Relaxed structures: Im-3m Li(100) on Cmcm VB(111)

6 cells of Li(100) on 4 of VB(111), with [001] along [3-1-2]; the film is strained by −0.1% and −3.1% in the plane and +3.1% along its normal. The learned potential PET-MAD placed the film on the substrate, for up to three pairs of terminations. DFT then relaxed up to 6 Å on each side of the interface, with the rest of the substrate held and the rest of the film rigid, and the same atoms of each slab alone.

The interface (B48Li42V48), relaxed in r2SCAN+rVV10:
138
Lattice="-5.3181 4.1372 0 -6.2962 -8.2743 0 0 0 35.84" pbc="T T F"
B -10.251 -4.88 6.587
B -6.018 -4.88 6.587
B -7.103 -0.743 6.587
B -2.87 -0.743 6.587
V -8.176 -4.295 6.799
V -3.943 -4.295 6.799
V -5.028 -0.158 6.799
V -0.795 -0.158 6.799
B -7.076 -6.159 7.18
V -10.283 -2.706 7.17
V -6.05 -2.706 7.17
B -8.161 -2.022 7.18
B -3.928 -2.022 7.18
V -7.135 1.431 7.17
V -2.902 1.431 7.17
B -5.013 2.115 7.18
B -8.098 -5.497 8.581
B -9.183 -1.36 8.581
B -4.95 -1.36 8.581
B -6.035 2.777 8.581
V -10.223 -4.827 8.772
V -5.989 -4.827 8.772
V -7.074 -0.69 8.772
V -2.841 -0.69 8.772
V -7.021 -7.384 9.154
V -8.107 -3.247 9.154
V -3.873 -3.247 9.154
V -4.958 0.89 9.154
B -10.223 -2.59 9.343
B -5.99 -2.59 9.343
B -7.075 1.548 9.343
B -2.842 1.548 9.343
B -5.937 -6.033 10.627
B -7.022 -1.896 10.627
B -2.789 -1.896 10.627
B -3.874 2.241 10.627
V -8.054 -5.375 10.799
V -9.139 -1.238 10.799
V -4.906 -1.238 10.799
V -5.991 2.899 10.799
V -10.174 -3.792 11.208
V -5.941 -3.792 11.208
V -7.026 0.345 11.208
V -2.793 0.345 11.208
B -6.972 -7.273 11.381
B -8.057 -3.136 11.381
B -3.824 -3.135 11.381
B -4.909 1.002 11.381
B -8.004 -6.571 12.661
B -9.089 -2.434 12.661
B -4.856 -2.434 12.661
B -5.941 1.704 12.661
V -5.888 -5.919 12.84
V -6.974 -1.785 12.842
V -2.74 -1.784 12.838
V -3.825 2.354 12.837
V -7.999 -4.335 13.248
V -4.855 -0.199 13.244
V -0.62 -0.199 13.243
V -3.772 -4.336 13.25
B -10.12 -3.677 13.418
B -5.887 -3.681 13.427
B -6.975 0.46 13.42
B -2.74 0.457 13.417
B -5.832 -7.123 14.7
B -6.919 -2.985 14.714
B -2.687 -2.984 14.708
B -3.772 1.15 14.695
V -7.946 -6.467 14.887
V -9.035 -2.334 14.896
V -4.801 -2.33 14.898
V -5.887 1.805 14.89
V -10.066 -4.882 15.273
V -5.827 -4.877 15.306
V -6.919 -0.742 15.276
V -2.682 -0.739 15.279
B -7.96 -4.22 15.469
B -3.725 -4.216 15.475
B -4.812 -0.087 15.46
B -0.571 -0.087 15.459
B -4.755 -3.543 16.846
B -5.842 0.605 16.829
B -1.596 0.602 16.814
V -5.783 -7.024 16.878
B -8.995 -3.556 16.855
V -6.872 -2.89 16.904
V -2.64 -2.869 16.896
V -3.72 1.245 16.861
V -7.877 -5.428 17.255
V -8.964 -1.29 17.273
V -4.736 -1.271 17.283
V -5.816 2.855 17.285
B -6.879 -0.687 17.446
B -10.025 -4.886 17.464
B -2.632 -0.661 17.463
B -5.784 -4.841 17.552
Li -1.379 0.806 18.946
Li -9.289 -3.639 19.026
Li -4.643 -3.416 19
Li -5.934 0.686 19.039
Li -7.264 -1.607 19.393
Li -2.875 -1.325 19.477
Li -3.55 1.985 19.523
Li -5.286 -5.954 19.744
Li -7.104 -4.341 19.79
Li -5.609 3.344 20.604
Li -5.175 -1.432 21.049
Li -8.015 0.564 21.07
Li -7.314 -6.5 21.99
Li -7.918 -2.073 22.096
Li -9.607 -4.439 22.15
Li -5.24 -3.993 22.237
Li -5.42 1.099 22.246
Li -2.751 -0.844 22.344
Li -4.741 -6.22 24.096
Li -7.4 -4.152 24.096
Li -2.642 -3.462 24.096
Li -5.301 -1.394 24.096
Li -0.543 -0.704 24.096
Li -3.202 1.365 24.096
Li -7.123 -6.563 25.832
Li -9.782 -4.494 25.832
Li -5.024 -3.805 25.832
Li -7.683 -1.736 25.832
Li -2.925 -1.047 25.832
Li -5.584 1.022 25.832
Li -4.745 -6.213 27.577
Li -7.404 -4.145 27.577
Li -2.646 -3.455 27.577
Li -5.305 -1.387 27.577
Li -0.547 -0.697 27.577
Li -3.206 1.372 27.577
Li -7.127 -6.555 29.479
Li -9.786 -4.486 29.479
Li -5.028 -3.797 29.479
Li -7.687 -1.728 29.479
Li -2.929 -1.039 29.479
Li -5.588 1.03 29.479

The strained slab of Im-3m Li(100) alone (Li42), relaxed in r2SCAN+rVV10:
42
Lattice="-5.3181 4.1372 0 -6.2962 -8.2743 0 0 0 24" pbc="T T F"
Li -7.124 -6.549 6.617
Li -9.783 -4.481 6.617
Li -5.025 -3.791 6.617
Li -7.684 -1.723 6.617
Li -2.927 -1.033 6.617
Li -5.586 1.035 6.617
Li -4.742 -6.208 8.519
Li -7.401 -4.139 8.519
Li -2.643 -3.45 8.519
Li -5.302 -1.381 8.519
Li -0.545 -0.691 8.519
Li -3.204 1.377 8.519
Li -7.119 -6.557 10.265
Li -9.778 -4.488 10.265
Li -5.02 -3.798 10.265
Li -7.679 -1.73 10.265
Li -2.922 -1.04 10.265
Li -5.581 1.028 10.265
Li -4.738 -6.214 12
Li -7.397 -4.146 12
Li -2.639 -3.456 12
Li -5.298 -1.388 12
Li -0.54 -0.698 12
Li -3.2 1.37 12
Li -7.12 -6.557 13.736
Li -9.779 -4.488 13.736
Li -5.021 -3.799 13.736
Li -7.68 -1.73 13.736
Li -2.922 -1.041 13.736
Li -5.582 1.028 13.736
Li -4.742 -6.207 15.481
Li -7.401 -4.139 15.481
Li -2.643 -3.449 15.481
Li -5.302 -1.381 15.481
Li -0.544 -0.691 15.481
Li -3.204 1.378 15.481
Li -7.124 -6.549 17.383
Li -9.783 -4.48 17.383
Li -5.025 -3.791 17.383
Li -7.684 -1.722 17.383
Li -2.927 -1.033 17.383
Li -5.586 1.036 17.383
